Relaxed point defects in Ta3C2 (R-3)

Each is one defect in a periodic cell, named by the atoms that it adds and removes. Nearby atoms may have rearranged, and its site needn't be the most stable one. Unless it was free, the lattice is the bulk crystal's, which may come from another functional.

Cu in place of one Ta atom (C28CuTa41), relaxed in r2SCAN:
70
Lattice="2.7145 7.8359 -5.0045 -5.4289 6.2688 5.0045 8.1434 1.5672 5.0045" pbc="T T T"
Cu 4.397 8.022 -1.483
Ta 1.845 3.126 -1.273
Ta -0.924 10.958 -1.253
Ta 1.778 6.277 -1.225
Ta 1.8 9.389 -1.244
Ta 7.221 9.437 -1.221
C 0 3.142 -0.105
C 2.719 7.831 -0.101
C 8.128 7.829 -0.096
C 0.015 12.521 -0.081
C 2.728 4.713 -0.005
C -0.002 9.397 0.005
C 5.443 9.416 0.013
C 0.003 6.266 0.105
C 2.719 10.954 0.092
C 5.467 6.207 0.152
Ta 0.865 1.627 1.189
Ta 3.636 6.31 1.23
Ta 6.337 7.843 1.223
Ta 3.644 9.347 1.232
Ta 0.892 10.961 1.242
Ta 3.628 3.146 1.259
Ta 6.371 4.639 1.275
Ta 0.92 4.672 1.267
Ta -1.832 6.279 1.262
Ta 0.914 7.845 1.301
Ta -1.814 9.386 1.253
Ta 9.051 9.374 1.268
Ta 6.339 11.01 1.291
Ta 3.63 12.538 1.259
Ta -1.764 12.556 1.269
C 0.021 3.098 2.515
C 5.422 3.108 2.503
C -2.704 7.833 2.503
C 2.716 7.836 2.501
C 8.138 7.833 2.5
C 5.423 12.544 2.51
C -0.07 12.658 2.571
Ta 7.221 3.101 3.736
Ta -0.866 4.655 3.742
Ta 4.556 4.677 3.745
Ta -3.608 6.289 3.75
Ta 1.808 6.286 3.745
Ta 7.239 6.287 3.744
Ta 4.489 7.817 3.748
Ta 1.829 9.4 3.74
Ta 7.264 9.387 3.745
Ta 1.828 3.106 3.763
Ta -0.922 7.82 3.752
Ta -0.886 11.039 3.759
Ta 4.519 10.991 3.75
Ta 1.737 12.542 3.753
Ta 4.544 14.088 3.757
C 2.717 4.694 4.915
C 0.003 9.405 4.914
C 5.427 9.4 4.908
C -0.001 6.253 5.001
C 5.431 6.26 5.007
C 2.722 10.969 5.002
C 5.436 3.131 5.097
C -2.711 7.833 5.092
C 2.712 7.83 5.093
C 5.43 12.54 5.106
Ta 6.357 4.707 6.267
Ta -1.81 6.218 6.275
Ta 3.616 6.239 6.264
Ta 0.881 7.843 6.259
Ta 3.65 9.401 6.265
Ta 3.586 12.545 6.265
C 2.716 7.834 10

Cu in place of one C atom (C27CuTa42), relaxed in r2SCAN:
70
Lattice="2.7145 7.8359 -5.0045 -5.4289 6.2688 5.0045 8.1434 1.5672 5.0045" pbc="T T T"
C 2.714 7.836 -4.978
Ta 1.753 6.095 -1.353
Ta 4.703 7.874 -1.353
Ta 1.687 9.539 -1.353
Ta 1.818 3.093 -1.229
Ta 7.27 9.431 -1.229
Ta -0.945 10.984 -1.229
C -0.015 3.13 -0.092
C 8.154 7.825 -0.092
C 0.004 12.553 -0.092
C 2.744 4.67 0.019
Cu 2.714 7.836 -0.015
C -0.042 9.393 0.019
C 5.442 9.445 0.019
C 5.437 6.239 0.094
C -0.029 6.277 0.094
C 2.736 10.992 0.094
Ta 0.905 4.688 1.226
Ta 6.345 7.843 1.226
Ta 0.893 10.977 1.226
Ta 0.879 1.578 1.277
Ta 3.66 3.1 1.257
Ta 6.357 4.638 1.264
Ta -1.877 6.281 1.264
Ta -1.86 9.385 1.257
Ta 9.052 9.375 1.277
Ta 6.343 11.023 1.257
Ta -1.787 12.554 1.277
Ta 3.663 12.589 1.264
Ta 3.686 6.135 1.38
Ta 0.755 7.845 1.38
Ta 3.702 9.528 1.38
C 2.714 7.836 2.35
C 5.439 3.114 2.511
C 0.009 3.175 2.485
C -2.737 7.837 2.511
C 8.104 7.823 2.485
C 0.031 12.51 2.485
C 5.441 12.557 2.511
Ta -0.865 4.726 3.737
Ta 4.543 4.691 3.728
Ta 1.829 6.308 3.74
Ta 7.198 6.291 3.737
Ta -0.924 7.825 3.728
Ta 4.48 7.833 3.74
Ta 1.834 9.367 3.74
Ta 4.524 10.992 3.728
Ta 1.811 12.491 3.737
Ta 1.779 3.13 3.759
Ta 7.215 3.114 3.76
Ta -3.625 6.299 3.76
Ta 7.258 9.378 3.759
Ta -0.893 10.999 3.759
Ta 4.554 14.095 3.76
C 2.723 4.714 4.915
C 0.006 9.389 4.915
C 5.414 9.405 4.915
C 0.012 6.283 4.989
C 5.41 6.272 4.989
C 2.721 10.952 4.989
C 5.451 3.136 5.107
C -2.724 7.816 5.107
C 2.714 7.836 5.056
C 5.417 12.556 5.107
Ta 6.355 4.733 6.247
Ta -1.793 6.235 6.247
Ta 3.582 12.54 6.247
Ta 3.625 6.255 6.256
Ta 0.891 7.838 6.256
Ta 3.628 9.414 6.256
